Relaxed structures from a DFT study of randomly placed O atoms on C sites in WC (P-6m2); 2.9 per 100 lattice sites, or 6% of the C sites

They can include metastable forms, forms that only their symmetry keeps from distorting, and reference structures, such as a clean host or a free molecule. Many lattices were held, and may come from another functional. Learned potentials proposed many of the starting structures, and made any amorphous part.

A periodic cell (96 C, 6 O and 102 W atoms), relaxed in PBEsol with the lattice free:
204
Lattice="8.6893 0.0017 -8.4837 5.7946 10.0354 5.6556 7.2398 -7.5248 8.4839" pbc="T T T"
W 8.705 0.01 -8.465
W 8.686 -0.001 -5.658
W 10.133 2.496 -5.637
W 11.605 5.029 -5.634
C 10.142 4.191 -4.251
C 11.589 -3.343 -4.233
C 7.232 -0.84 -4.243
C 10.137 -0.833 -4.236
C 8.683 1.663 -4.244
C 11.568 1.67 -4.243
W 10.154 -2.498 -2.851
W 13.03 -2.521 -2.853
W 11.565 0.009 -2.851
W 2.897 0 -2.827
W 5.79 0 -2.827
W 8.682 -0.004 -2.829
W 7.238 2.495 -2.844
W 10.129 2.51 -2.826
W 13.029 2.506 -2.827
W 11.59 5.016 -2.825
W 13.04 7.508 -2.806
O 8.69 -3.339 -1.413
C 11.585 -3.334 -1.399
C 14.471 -3.322 -1.407
C 4.343 -0.832 -1.413
C 7.236 -0.845 -1.415
C 10.13 -0.843 -1.41
O 13.036 -0.835 -1.416
C 5.797 1.68 -1.416
C 8.674 1.675 -1.416
C 11.58 1.658 -1.416
C 14.481 1.663 -1.414
O 7.243 4.182 -1.419
C 10.131 4.182 -1.417
C 13.034 4.175 -1.414
C 11.595 6.683 -1.418
C 14.482 6.684 -1.415
C 13.035 9.2 -1.426
W 11.581 -5.031 -0.02
W 14.478 -5.014 0
W 7.223 -2.498 0.019
W 10.139 -2.472 0.002
W 13.059 -2.521 0.001
W 15.909 -2.49 -0.02
W 2.894 0.004 -0.002
W 5.787 0.003 0
W 8.683 -0.004 0
W 11.569 0.007 0.019
W 14.498 0.014 0.021
W 4.343 2.517 0
W 7.237 2.491 0.023
W 10.13 2.509 0.001
W 13.032 2.502 0
W 15.932 2.508 -0.002
W 8.709 5.029 0.024
W 11.591 5.016 0.001
W 14.485 5.013 -0.003
W 10.143 7.527 0.002
W 13.037 7.525 -0.001
W 15.931 7.529 -0.005
W 11.585 10.035 0.001
C 13.016 -5.848 1.413
C 15.94 -5.847 1.411
C 5.792 -3.336 1.413
C 8.698 -3.332 1.403
O 11.592 -3.338 1.419
C 14.475 -3.343 1.414
O 17.372 -3.334 1.411
C 1.449 -0.83 1.412
C 4.339 -0.833 1.417
C 7.229 -0.836 1.412
C 10.144 -0.839 1.407
C 13.037 -0.844 1.404
C 15.937 -0.834 1.412
C 2.887 1.684 1.414
C 5.791 1.672 1.411
C 8.681 1.664 1.41
C 11.576 1.668 1.409
C 14.49 1.665 1.411
C 17.382 1.678 1.418
C 4.334 4.194 1.409
C 7.241 4.184 1.4
C 10.143 4.188 1.409
C 13.042 4.17 1.417
C 15.929 4.175 1.417
C 8.697 6.691 1.41
C 11.588 6.696 1.416
C 14.487 6.689 1.425
C 10.14 9.198 1.413
W 8.694 -5.01 2.829
W 14.479 -5.015 2.829
W 4.341 -2.507 2.823
W 7.236 -2.503 2.828
W 15.913 -2.492 2.849
W 2.893 0.003 2.824
W 5.787 0.004 2.826
W 8.685 0.001 2.831
W 11.585 0 2.83
W 14.486 0 2.83
W 17.389 0.001 2.828
W 4.34 2.512 2.828
W 7.24 2.511 2.83
W 10.135 2.511 2.831
W 13.036 2.505 2.83
W 15.934 2.507 2.827
W 18.813 2.519 2.806
W 5.794 5.018 2.831
W 8.693 5.021 2.831
W 11.594 5.02 2.829
W 14.486 4.997 2.804
W 17.375 5.021 2.826
W 7.241 7.527 2.829
W 10.14 7.529 2.829
W 13.019 7.536 2.806
W 11.583 -5.031 2.852
W 10.119 -2.494 2.854
W 13.048 -2.494 2.852
C 10.145 -5.854 4.239
C 13.033 -5.859 4.242
C 5.785 -3.351 4.248
C 8.683 -3.332 4.241
C 11.582 -3.333 4.236
C 14.482 -3.33 4.245
C 7.239 -0.825 4.245
C 10.13 -0.833 4.238
C 13.036 -0.835 4.241
C 15.937 -0.836 4.242
C 18.847 -0.832 4.239
C 5.794 1.675 4.244
C 8.689 1.675 4.24
C 11.589 1.673 4.241
C 14.488 1.671 4.241
C 17.391 1.676 4.243
O 20.278 1.675 4.243
C 4.348 4.184 4.237
C 7.242 4.183 4.239
C 10.144 4.184 4.241
C 13.05 4.186 4.242
C 15.931 4.183 4.247
C 18.822 4.171 4.247
C 5.788 6.695 4.242
C 8.691 6.695 4.242
C 11.598 6.697 4.242
C 7.233 9.204 4.242
C 4.34 -0.834 4.254
W 13.019 -2.494 5.64
W 15.949 -2.496 5.64
W 5.806 0.013 5.633
W 5.79 -5.019 5.652
W 8.69 -5.012 5.655
W 11.586 -5.01 5.659
W 7.235 -2.501 5.653
W 10.135 -2.501 5.658
W 8.688 0.004 5.655
W 11.587 0.002 5.657
W 14.486 -0.002 5.658
W 17.387 0 5.658
W 7.242 2.51 5.655
W 10.141 2.511 5.656
W 13.038 2.509 5.656
W 15.933 2.508 5.656
W 18.811 2.519 5.676
W 5.796 5.015 5.656
W 8.692 5.02 5.654
W 11.593 5.022 5.655
W 14.487 5.005 5.675
W 7.239 7.529 5.655
W 10.136 7.53 5.654
C 7.24 -5.863 7.073
C 10.132 -5.853 7.072
C 8.686 -3.339 7.082
C 11.595 -3.329 7.07
C 7.227 -0.827 7.073
C 10.142 -0.832 7.073
C 13.037 -0.843 7.068
C 15.936 -0.844 7.068
C 8.693 1.671 7.07
C 11.59 1.672 7.072
C 14.488 1.671 7.071
C 17.379 1.675 7.065
C 7.244 4.177 7.069
C 10.143 4.184 7.071
C 13.046 4.18 7.067
C 15.937 4.185 7.067
C 8.687 6.693 7.072
W 8.687 -5.031 8.461
W 10.152 -2.494 8.462
W 13.018 -2.496 8.506
W 8.693 0.001 8.482
W 11.588 0.002 8.482
W 14.484 -0.001 8.484
W 10.14 2.511 8.48
W 13.039 2.51 8.482
W 15.933 2.509 8.485
W 8.689 5.019 8.478
W 11.59 5.018 8.48
C 10.145 -0.848 9.9
C 13.025 -0.842 9.897
C 11.588 1.672 9.91
C 14.487 1.676 9.901
C 10.131 4.181 9.903
C 13.044 4.184 9.902
W 11.589 -0.017 11.292
W 13.052 2.519 11.289

A periodic cell (96 C, 6 O and 102 W atoms), relaxed in PBEsol with the lattice free:
204
Lattice="-5.7929 10.0315 -2.8281 -5.7958 -0.0012 11.3143 10.1435 7.5271 5.6568" pbc="T T T"
O -4.35 9.198 -1.413
W -1.435 2.516 0.023
W -2.894 5.011 0.001
W -4.344 7.502 0.02
W -1.45 7.524 0.002
W -5.811 10.041 0.022
W -2.881 10.041 0.019
W -1.443 12.538 -0.001
C 0 1.67 1.414
C -1.445 4.178 1.41
C 1.453 4.181 1.416
C -2.898 6.679 1.41
C 0 6.691 1.411
C -7.244 9.2 1.412
C -4.34 9.187 1.407
C -1.447 9.198 1.413
C 1.448 9.202 1.416
C -2.887 11.702 1.422
C 0.008 11.713 1.42
C 1.457 14.215 1.414
W -1.454 2.509 2.831
W 1.449 2.505 2.829
W -2.897 5.013 2.83
W 0 5.018 2.829
W 2.901 5.015 2.829
W -4.341 7.521 2.829
W -1.445 7.526 2.829
W 1.45 7.526 2.829
W 4.35 7.526 2.829
W -5.792 10.03 2.829
W -2.892 10.015 2.808
W 0.003 10.039 2.828
W 2.898 10.037 2.827
W 1.453 12.545 2.827
W 4.351 12.542 2.825
W -1.429 12.552 2.808
W 2.904 15.05 2.828
C -2.904 1.673 4.241
C -0.012 1.675 4.242
C -4.346 4.181 4.243
C -1.453 4.183 4.242
C 1.443 4.178 4.247
C 4.358 4.181 4.245
C -2.891 6.696 4.246
C 0 6.691 4.246
C 2.901 6.687 4.242
C 5.806 6.696 4.239
C -7.249 9.193 4.247
C -4.328 9.199 4.241
C -1.449 9.206 4.242
C 1.456 9.197 4.249
C 4.351 9.198 4.244
O 7.241 9.201 4.24
C -5.786 11.703 4.239
O -2.895 11.705 4.24
C -0.004 11.719 4.249
C 5.804 11.704 4.244
C -1.449 14.205 4.243
C 1.449 14.214 4.249
C 4.364 14.216 4.246
C 2.903 16.718 4.242
C -5.784 6.688 4.251
C 2.902 11.712 4.256
W 1.432 2.514 5.636
W -5.791 4.999 5.639
W -7.26 7.533 5.636
W -4.326 7.535 5.637
W 2.9 10.017 5.634
W 1.438 12.554 5.636
W 4.367 12.551 5.634
W -4.347 2.509 5.658
W -1.453 2.508 5.657
W -2.897 5.021 5.657
W -0.002 5.016 5.655
W 2.897 5.012 5.655
W 5.798 5.017 5.656
W -1.445 7.527 5.656
W 1.452 7.524 5.654
W 4.351 7.526 5.656
W 7.243 7.507 5.68
W -8.694 10.032 5.655
W -5.789 10.028 5.656
W -2.893 10.015 5.677
W 0.005 10.038 5.657
W 5.776 10.045 5.677
W -4.363 12.546 5.678
W -1.431 12.552 5.679
W 0.003 15.048 5.658
W 2.906 15.046 5.659
C -2.9 1.675 7.073
C -4.35 4.189 7.071
C -1.447 4.178 7.075
C 1.443 4.165 7.073
O -5.796 6.69 7.072
C -2.905 6.701 7.076
C 0.002 6.689 7.084
C 2.903 6.693 7.074
C 5.8 6.684 7.068
C -10.144 9.198 7.085
C -7.239 9.194 7.073
C -4.341 9.184 7.067
C -1.455 9.193 7.072
C 1.464 9.202 7.075
C 4.339 9.208 7.067
C 7.24 9.198 7.058
C -5.795 11.707 7.066
C -2.896 11.704 7.058
C 0.015 11.715 7.07
O 2.901 11.707 7.075
C 5.785 11.707 7.07
C -1.443 14.211 7.069
C 1.456 14.206 7.076
C 4.355 14.198 7.073
W -4.346 2.507 8.486
W -1.45 2.508 8.485
W -5.791 4.997 8.509
W -2.897 5.022 8.487
W -0.003 4.997 8.464
W 2.893 5.012 8.484
W -7.263 7.534 8.506
W -4.329 7.535 8.509
W -1.462 7.535 8.466
W 1.468 7.531 8.463
W 4.348 7.523 8.486
W 7.243 7.526 8.488
W -8.677 10.042 8.463
W -5.792 10.029 8.487
W -2.895 10.032 8.487
W 0.007 10.032 8.487
W 2.901 10.013 8.506
W 5.792 10.034 8.487
W -7.242 12.537 8.487
W -4.346 12.537 8.487
W -1.447 12.541 8.487
W 4.365 12.549 8.506
W 1.44 12.551 8.506
W 2.902 15.048 8.486
W 0 15.051 8.486
C -5.81 1.674 9.905
C -2.892 1.671 9.903
C -7.241 4.166 9.897
C -4.347 4.174 9.898
C -1.444 4.187 9.901
C 1.433 4.181 9.895
C -8.7 6.695 9.895
C -5.794 6.688 9.887
C -2.885 6.7 9.899
O 0.001 6.688 9.9
C 2.89 6.687 9.901
C 5.792 6.689 9.9
C -7.257 9.198 9.897
C -4.341 9.198 9.896
C -1.442 9.19 9.901
C 1.456 9.181 9.9
C 4.345 9.19 9.896
C -8.692 11.692 9.904
C -5.792 11.699 9.901
C -2.896 11.702 9.896
C 0.003 11.71 9.896
C 2.907 11.697 9.894
C -4.348 14.204 9.895
C -1.451 14.215 9.901
C 1.443 14.219 9.902
C -0.002 16.725 9.904
W -4.346 2.503 11.316
W -5.793 5.014 11.317
W -2.894 5.019 11.317
W -0.002 4.995 11.334
W 2.892 5.014 11.314
W -4.346 7.527 11.318
W -1.46 7.535 11.335
W 1.466 7.53 11.333
W 4.345 7.524 11.314
W 7.24 7.528 11.314
W -5.794 10.032 11.315
W -2.896 10.035 11.314
W 0.004 10.031 11.313
W 2.903 10.031 11.314
W -4.342 12.538 11.314
W -1.448 12.541 11.312
W 1.455 12.539 11.313
W -2.896 15.049 11.314
W -0.001 15.051 11.312
C -1.443 4.171 12.727
C -2.897 6.696 12.725
C 0.007 6.683 12.721
C 2.895 6.689 12.729
C -1.455 9.204 12.729
C 1.46 9.197 12.735
C 4.352 9.205 12.733
C -2.895 11.707 12.732
C -0.002 11.701 12.73
C 2.918 11.709 12.727
C -1.443 14.211 12.733
C 1.455 14.211 12.729
W 0.004 5.015 14.144
W 1.448 7.508 14.124
W 4.343 7.529 14.141
W -0.015 10.042 14.121
W 2.916 10.043 14.122
W 1.456 12.538 14.14
W 0.002 15.032 14.119
C 2.888 6.701 15.56
W 4.325 7.538 16.951

A periodic cell (96 C, 6 O and 102 W atoms), relaxed in PBEsol with the lattice free:
204
Lattice="-7.2426 7.5273 5.6565 -10.1361 -7.5233 -2.829 1.4505 -7.5257 11.3134" pbc="T T T"
C -10.131 -5.842 -1.411
W -10.124 -7.51 -0.021
W -11.57 -5.006 0.016
W -8.705 -5.001 0.02
W -5.772 -5.007 0.021
W -7.233 -2.512 -0.003
W -4.339 -2.51 -0.005
C -8.698 -8.36 1.41
C -10.143 -5.85 1.41
C -7.241 -5.848 1.398
C -14.497 -3.351 1.416
C -11.576 -3.346 1.422
C -8.688 -3.337 1.414
C -5.776 -3.345 1.411
C -2.891 -3.35 1.419
C -10.127 -0.833 1.417
C -7.228 -0.84 1.418
C -4.342 -0.824 1.42
C -1.462 -0.827 1.429
W -8.696 -10.034 2.83
W -7.241 -7.522 2.832
W -11.584 -5.035 2.809
W -8.688 -5.01 2.831
W -5.789 -5.016 2.83
W -2.895 -5.017 2.83
W -13.048 -2.498 2.808
W -10.116 -2.492 2.808
W -7.233 -2.507 2.829
W -4.337 -2.505 2.828
W -1.455 -2.525 2.809
W -14.485 -0.018 2.806
W -11.588 -0.002 2.828
W -8.681 0.005 2.827
W -5.788 -0.011 2.807
W -2.929 -0.009 2.825
W -7.259 2.52 2.805
W -4.346 2.542 2.825
W -10.12 -7.512 2.854
C -10.152 -10.873 4.239
C -11.593 -8.357 4.228
C -8.691 -8.353 4.236
C -5.789 -8.359 4.239
C -4.34 -5.852 4.24
C -13.028 -5.835 4.239
C -10.138 -5.846 4.237
C -7.24 -5.849 4.238
C -14.469 -3.335 4.241
O -11.586 -3.342 4.238
C -8.69 -3.333 4.24
C -5.788 -3.342 4.241
C -2.89 -3.34 4.244
C -0.014 -3.349 4.242
C -15.928 -0.825 4.246
C -13.042 -0.839 4.241
C -10.132 -0.839 4.242
C -7.222 -0.824 4.243
C -4.336 -0.83 4.241
O -1.455 -0.836 4.241
O -14.485 1.673 4.237
C -11.592 1.676 4.241
C -8.681 1.679 4.244
C -2.904 1.666 4.236
C -10.138 4.181 4.244
C -7.248 4.171 4.247
O -5.792 1.682 4.251
W -14.464 -4.999 5.64
W -8.69 -10.031 5.659
W -10.139 -7.524 5.661
W -7.238 -7.523 5.658
W -4.34 -7.525 5.656
W -11.581 -5.032 5.682
W -8.689 -5.011 5.658
W -5.791 -5.016 5.656
W -2.896 -5.018 5.657
W -15.938 -2.507 5.659
W -13.05 -2.495 5.68
W -10.115 -2.493 5.679
W -7.234 -2.506 5.656
W -4.341 -2.508 5.657
W -1.453 -2.528 5.679
W -14.485 -0.016 5.678
W -11.587 0 5.656
W -8.68 0.007 5.655
W -5.79 -0.013 5.679
W -2.918 0.014 5.68
W -10.138 2.51 5.655
W -7.26 2.52 5.676
W -4.329 2.521 5.681
W -8.695 5.019 5.653
W -5.802 5.015 5.656
C -8.686 -13.365 7.073
C -10.131 -10.868 7.072
C -7.244 -10.869 7.071
C -11.59 -8.362 7.068
C -8.688 -8.36 7.068
C -5.788 -8.363 7.07
C -10.143 -5.856 7.066
C -7.242 -5.851 7.068
C -4.344 -5.855 7.071
C -13.038 -5.849 7.066
C -1.45 -5.848 7.07
C -2.894 -3.35 7.069
C -14.489 -3.341 7.066
C -11.582 -3.34 7.055
C -8.683 -3.334 7.066
C -5.788 -3.344 7.07
C -13.046 -0.839 7.063
C -10.124 -0.829 7.066
C -7.229 -0.841 7.071
C -4.352 -0.837 7.068
C -11.583 1.678 7.067
C -8.693 1.687 7.071
C -5.794 1.678 7.072
C -7.261 4.18 7.075
W -10.117 -12.529 8.459
W -7.251 -12.529 8.461
W -11.585 -10.035 8.484
W -8.685 -10.032 8.485
W -5.786 -10.037 8.484
W -13.038 -7.524 8.487
W -10.137 -7.527 8.486
W -7.237 -7.525 8.484
W -4.339 -7.526 8.481
W -1.444 -7.525 8.481
W -14.464 -5.002 8.509
W -11.582 -5.014 8.489
W -8.688 -5.015 8.486
W -5.792 -5.017 8.483
W -2.899 -5.018 8.482
W 0 -5.017 8.484
W -13.032 -2.505 8.489
W -10.131 -2.503 8.487
W -7.236 -2.507 8.485
W -4.345 -2.509 8.486
W -1.453 -2.51 8.487
W -11.584 0.002 8.488
W -8.681 0.007 8.487
W -5.793 -0.015 8.467
W -2.902 0.003 8.491
W -7.26 2.52 8.466
C -10.133 -10.88 9.901
C -7.234 -10.878 9.899
C -4.337 -10.882 9.899
C -11.588 -8.363 9.901
C -8.685 -8.365 9.901
C -5.784 -8.363 9.9
C -2.886 -8.369 9.903
C -10.135 -5.854 9.898
C -7.239 -5.854 9.898
C -1.448 -5.853 9.911
C -13.031 -5.846 9.897
C -4.347 -5.848 9.904
C -14.479 -3.34 9.894
C -11.581 -3.341 9.895
C -8.684 -3.342 9.897
C -5.793 -3.345 9.9
C -2.907 -3.346 9.903
C -10.131 -0.83 9.896
C -7.23 -0.829 9.898
C -4.356 -0.832 9.899
C -8.681 1.68 9.899
O -5.795 1.678 9.894
W -11.584 -10.039 11.31
W -8.682 -10.031 11.311
W -13.037 -7.526 11.312
W -10.136 -7.527 11.31
W -7.232 -7.523 11.31
W -4.337 -7.523 11.308
W -1.447 -7.541 11.285
W 1.447 -7.521 11.312
W -14.479 -5.012 11.312
W -11.58 -5.015 11.311
W -8.686 -5.016 11.311
W -5.793 -5.016 11.308
W -2.913 -5.009 11.286
W -13.03 -2.506 11.312
W -10.132 -2.505 11.311
W -7.241 -2.508 11.312
W -4.349 -2.513 11.311
W -8.684 0.004 11.312
W -5.793 -0.018 11.335
W -7.26 2.519 11.335
C -14.483 -8.367 12.732
C -11.596 -8.373 12.733
C -13.032 -5.853 12.738
C -10.132 -5.851 12.73
C -7.237 -5.845 12.731
C -4.335 -5.844 12.74
O -1.448 -5.844 12.727
C -2.889 -3.358 12.732
C -11.575 -3.345 12.728
C -8.687 -3.345 12.727
C -5.803 -3.348 12.731
C -10.131 -0.833 12.727
C -7.236 -0.841 12.727
C -4.353 -0.849 12.727
C -5.794 1.673 12.716
W -11.565 -5.007 14.119
W -8.687 -5.016 14.14
W -10.133 -2.508 14.138
W -7.243 -2.509 14.14
W -4.35 -2.517 14.141
W -5.794 0.001 14.14
C -7.243 -0.841 15.561
